Relaxed surfaces of MgScCrS4 (Imma)

Miller indices refer to the conventional cell with roughly a = 7.3 Å, b = 7.4 Å, c = 10.4 Å. A slab's termination, or an adsorbate's site, needn't be the most stable one. Unless it was free, the lattice is the bulk crystal's, which may come from another functional.

A (110) slab with CO added as an adsorbate (1 C, 8 Cr, 8 Mg, 1 O, 32 S and 8 Sc atoms), relaxed in r2SCAN with the first 29 atoms held:
58
Lattice="10.42 0 0 0 10.426 0 0 0 25.3258" pbc="T T F"
S 10.193 0.146 7.293
S 4.878 5.078 7.295
S 5.397 0.098 7.542
S 2.446 2.786 7.468
Mg 10.144 2.911 7.457
S 0.142 5.359 7.466
S 7.939 8.104 7.481
S 7.699 2.478 7.615
Sc 5.036 2.629 7.706
Sc 0.017 8.003 7.678
Cr 7.801 0.028 7.771
Cr 2.564 5.24 7.79
S 2.549 7.64 7.759
Mg 6.397 6.515 8.548
Mg 1.401 1.055 8.877
S 10.247 2.664 10.047
Sc 5.216 10.287 9.996
S 7.77 0.202 10.079
S 5.35 2.457 10.137
Cr 7.786 2.635 10.066
Sc 10.292 5.237 10.066
S 2.468 5.347 10.096
S 0.169 7.784 10.11
S 7.765 5.074 10.162
Cr 2.593 7.755 10.174
S 5.038 7.762 10.216
S 2.692 10.171 10.36
Mg 3.878 3.869 11.394
Mg 9.088 9.085 11.434
S 7.924 2.784 12.468
S 10.253 5.193 12.614
S 0.143 0.074 12.686
S 5.385 5.172 12.713
Cr 7.81 5.197 12.651
S 7.679 7.607 12.73
S 2.556 7.889 12.668
S 2.577 2.344 12.778
Sc 0.049 2.667 12.828
Sc 5.082 7.719 12.757
Cr 2.577 10.336 12.765
S 5.036 10.294 12.782
Mg 6.608 1.48 13.931
Mg 1.185 6.45 14.274
Cr 7.772 7.714 15.035
Sc 5.245 4.96 15.142
S 7.769 5.315 15.07
Sc 10.227 10.315 15.11
S 2.482 0.038 15.221
Cr 2.569 2.492 15.174
S 0.129 2.424 15.296
S 7.649 10.168 15.349
S 2.745 4.888 15.363
S 5.353 7.597 15.359
Mg 4.938 10.047 15.361
S 5.008 2.39 15.547
S 10.084 7.874 15.539
C 2.399 2.604 17.189
O 2.286 2.697 18.309

A (110) slab with CO added as an adsorbate (1 C, 8 Cr, 8 Mg, 1 O, 32 S and 8 Sc atoms), relaxed in r2SCAN with the first 29 atoms held:
58
Lattice="10.42 0 0 0 10.426 0 0 0 25.3258" pbc="T T F"
S 10.193 0.146 7.293
S 4.878 5.078 7.295
S 5.397 0.098 7.542
S 2.446 2.786 7.468
Mg 10.144 2.911 7.457
S 0.142 5.359 7.466
S 7.939 8.104 7.481
S 7.699 2.478 7.615
Sc 5.036 2.629 7.706
Sc 0.017 8.003 7.678
Cr 7.801 0.028 7.771
Cr 2.564 5.24 7.79
S 2.549 7.64 7.759
Mg 6.397 6.515 8.548
Mg 1.401 1.055 8.877
S 10.247 2.664 10.047
Sc 5.216 10.287 9.996
S 7.77 0.202 10.079
S 5.35 2.457 10.137
Cr 7.786 2.635 10.066
Sc 10.292 5.237 10.066
S 2.468 5.347 10.096
S 0.169 7.784 10.11
S 7.765 5.074 10.162
Cr 2.593 7.755 10.174
S 5.038 7.762 10.216
S 2.692 10.171 10.36
Mg 3.878 3.869 11.394
Mg 9.088 9.085 11.434
S 7.899 2.783 12.469
S 10.246 5.191 12.614
S 0.14 0.072 12.686
S 5.375 5.167 12.723
Cr 7.796 5.199 12.656
S 7.677 7.607 12.732
S 2.553 7.877 12.667
S 2.559 2.326 12.754
Sc 0.003 2.668 12.829
Sc 5.082 7.698 12.764
Cr 2.575 10.317 12.76
S 5.034 10.285 12.779
Mg 6.603 1.469 13.942
Mg 1.181 6.439 14.281
Cr 7.771 7.715 15.038
Cr 2.577 2.49 15.062
S 7.761 5.316 15.073
Sc 10.238 10.323 15.115
S 2.478 0.042 15.213
Sc 5.212 4.941 15.197
S 0.178 2.425 15.286
S 2.711 4.84 15.37
S 5.352 7.607 15.365
Mg 4.923 10.046 15.361
S 7.656 10.172 15.356
S 4.969 2.357 15.542
S 10.084 7.875 15.539
C 5.386 5.038 17.623
O 5.452 5.075 18.745

A (110) slab with CO added as an adsorbate (1 C, 8 Cr, 8 Mg, 1 O, 32 S and 8 Sc atoms), relaxed in r2SCAN with the first 29 atoms held:
58
Lattice="10.42 0 0 0 10.426 0 0 0 25.3258" pbc="T T F"
S 10.193 0.146 7.293
S 4.878 5.078 7.295
S 5.397 0.098 7.542
S 2.446 2.786 7.468
Mg 10.144 2.911 7.457
S 0.142 5.359 7.466
S 7.939 8.104 7.481
S 7.699 2.478 7.615
Sc 5.036 2.629 7.706
Sc 0.017 8.003 7.678
Cr 7.801 0.028 7.771
Cr 2.564 5.24 7.79
S 2.549 7.64 7.759
Mg 6.397 6.515 8.548
Mg 1.401 1.055 8.877
S 10.247 2.664 10.047
Sc 5.216 10.287 9.996
S 7.77 0.202 10.079
S 5.35 2.457 10.137
Cr 7.786 2.635 10.066
Sc 10.292 5.237 10.066
S 2.468 5.347 10.096
S 0.169 7.784 10.11
S 7.765 5.074 10.162
Cr 2.593 7.755 10.174
S 5.038 7.762 10.216
S 2.692 10.171 10.36
Mg 3.878 3.869 11.394
Mg 9.088 9.085 11.434
S 7.896 2.779 12.471
S 10.248 5.192 12.611
S 0.142 0.073 12.684
S 2.558 2.329 12.747
S 5.381 5.177 12.705
Cr 7.804 5.197 12.651
S 7.68 7.606 12.73
S 2.554 7.881 12.665
Sc 0.001 2.668 12.829
Sc 5.082 7.725 12.762
Cr 2.578 10.321 12.761
S 5.032 10.287 12.797
Mg 6.6 1.457 13.951
Mg 1.187 6.439 14.277
Cr 7.783 7.709 15.036
Cr 2.588 2.509 15.054
Sc 5.231 4.964 15.134
S 7.767 5.31 15.066
Sc 10.261 10.325 15.113
S 2.485 0.055 15.209
S 0.187 2.433 15.284
S 2.729 4.856 15.35
S 5.361 7.58 15.356
S 7.68 10.168 15.355
S 4.987 2.412 15.526
S 10.095 7.874 15.539
Mg 4.921 10.025 15.458
C 5.27 10.36 17.712
O 5.526 0.16 18.782

A (110) slab (8 Cr, 8 Mg, 32 S and 8 Sc atoms), relaxed in r2SCAN with the first 29 atoms held:
56
Lattice="10.42 0 0 0 10.426 0 0 0 25.3258" pbc="T T F"
S 10.193 0.146 7.293
S 4.878 5.078 7.295
S 5.397 0.098 7.542
S 2.446 2.786 7.468
Mg 10.144 2.911 7.457
S 0.142 5.359 7.466
S 7.939 8.104 7.481
S 7.699 2.478 7.615
Sc 5.036 2.629 7.706
Sc 0.017 8.003 7.678
Cr 7.801 0.028 7.771
Cr 2.564 5.24 7.79
S 2.549 7.64 7.759
Mg 6.397 6.515 8.548
Mg 1.401 1.055 8.877
S 10.247 2.664 10.047
Sc 5.216 10.287 9.996
S 7.77 0.202 10.079
S 5.35 2.457 10.137
Cr 7.786 2.635 10.066
Sc 10.292 5.237 10.066
S 2.468 5.347 10.096
S 0.169 7.784 10.11
S 7.765 5.074 10.162
Cr 2.593 7.755 10.174
S 5.038 7.762 10.216
S 2.692 10.171 10.36
Mg 3.878 3.869 11.394
Mg 9.088 9.085 11.434
S 7.902 2.783 12.468
S 10.248 5.192 12.612
S 0.141 0.071 12.691
S 2.561 2.326 12.749
S 5.38 5.17 12.717
Cr 7.804 5.199 12.653
S 7.678 7.607 12.731
S 2.555 7.88 12.665
Sc 0.007 2.667 12.832
Sc 5.083 7.717 12.761
Cr 2.577 10.319 12.762
S 5.038 10.291 12.781
Mg 6.611 1.473 13.95
Mg 1.186 6.438 14.28
Cr 7.774 7.715 15.038
Cr 2.591 2.5 15.057
Sc 5.227 4.952 15.149
S 7.76 5.314 15.068
Sc 10.246 10.326 15.122
S 2.49 0.049 15.213
S 0.188 2.43 15.286
S 2.73 4.85 15.349
S 5.352 7.595 15.361
Mg 4.934 10.043 15.37
S 7.656 10.168 15.36
S 4.984 2.382 15.536
S 10.088 7.876 15.533

A (110) slab (8 Cr, 8 Mg, 32 S and 8 Sc atoms), relaxed in HSE06+D4 with the first 29 atoms held:
56
Lattice="10.42 0 0 0 10.426 0 0 0 25.3258" pbc="T T F"
S 10.193 0.146 7.293
S 4.878 5.078 7.295
S 5.397 0.098 7.542
S 2.446 2.786 7.468
Mg 10.144 2.911 7.457
S 0.142 5.359 7.466
S 7.939 8.104 7.481
S 7.699 2.478 7.615
Sc 5.036 2.629 7.706
Sc 0.017 8.003 7.678
Cr 7.801 0.028 7.771
Cr 2.564 5.24 7.79
S 2.549 7.64 7.759
Mg 6.397 6.515 8.548
Mg 1.401 1.055 8.877
S 10.247 2.664 10.047
Sc 5.216 10.287 9.996
S 7.77 0.202 10.079
S 5.35 2.457 10.137
Cr 7.786 2.635 10.066
Sc 10.292 5.237 10.066
S 2.468 5.347 10.096
S 0.169 7.784 10.11
S 7.765 5.074 10.162
Cr 2.593 7.755 10.174
S 5.038 7.762 10.216
S 2.692 10.171 10.36
Mg 3.878 3.869 11.394
Mg 9.088 9.085 11.434
S 7.91 2.794 12.443
S 0.156 0.087 12.623
Cr 7.802 5.201 12.61
S 10.237 5.184 12.581
S 2.564 7.892 12.636
S 2.55 2.311 12.679
S 5.395 5.184 12.654
S 7.661 7.6 12.665
Sc 5.084 7.714 12.723
Cr 2.575 10.32 12.722
S 5.026 10.284 12.726
Sc 0.01 2.665 12.762
Mg 6.599 1.456 13.854
Mg 1.196 6.441 14.196
Cr 2.594 2.494 14.979
S 7.749 5.323 15.012
Cr 7.773 7.718 14.962
Sc 10.25 10.335 15.039
Sc 5.233 4.951 15.071
S 2.492 0.058 15.152
S 0.196 2.425 15.207
S 2.746 4.846 15.216
S 7.665 10.161 15.243
S 5.357 7.6 15.293
Mg 4.928 10.039 15.289
S 4.983 2.387 15.421
S 10.091 7.891 15.404

A (110) slab with CO added as an adsorbate (1 C, 8 Cr, 8 Mg, 1 O, 32 S and 8 Sc atoms), relaxed in HSE06+D4 with the first 29 atoms held:
58
Lattice="10.42 0 0 0 10.426 0 0 0 25.3258" pbc="T T F"
S 10.193 0.146 7.293
S 4.878 5.078 7.295
S 5.397 0.098 7.542
S 2.446 2.786 7.468
Mg 10.144 2.911 7.457
S 0.142 5.359 7.466
S 7.939 8.104 7.481
S 7.699 2.478 7.615
Sc 5.036 2.629 7.706
Sc 0.017 8.003 7.678
Cr 7.801 0.028 7.771
Cr 2.564 5.24 7.79
S 2.549 7.64 7.759
Mg 6.397 6.515 8.548
Mg 1.401 1.055 8.877
S 10.247 2.664 10.047
Sc 5.216 10.287 9.996
S 7.77 0.202 10.079
S 5.35 2.457 10.137
Cr 7.786 2.635 10.066
Sc 10.292 5.237 10.066
S 2.468 5.347 10.096
S 0.169 7.784 10.11
S 7.765 5.074 10.162
Cr 2.593 7.755 10.174
S 5.038 7.762 10.216
S 2.692 10.171 10.36
Mg 3.878 3.869 11.394
Mg 9.088 9.085 11.434
S 7.93 2.794 12.443
S 0.158 0.089 12.62
Cr 7.809 5.199 12.61
S 10.243 5.186 12.584
S 2.565 7.899 12.639
S 2.564 2.326 12.7
S 5.4 5.185 12.653
S 7.663 7.599 12.665
Sc 5.083 7.716 12.721
Cr 2.576 10.336 12.725
S 5.025 10.287 12.73
Sc 0.048 2.668 12.76
Mg 6.596 1.466 13.842
Mg 1.195 6.453 14.194
S 7.755 5.325 15.015
Cr 7.771 7.719 14.962
Sc 10.234 10.327 15.03
Cr 2.574 2.489 15.071
Sc 5.243 4.956 15.066
S 2.483 0.048 15.161
S 0.142 2.421 15.219
S 2.756 4.881 15.237
S 7.658 10.164 15.237
S 5.357 7.603 15.293
Mg 4.93 10.044 15.283
S 5.001 2.394 15.436
S 10.087 7.889 15.414
C 2.405 2.62 17.111
O 2.294 2.717 18.223
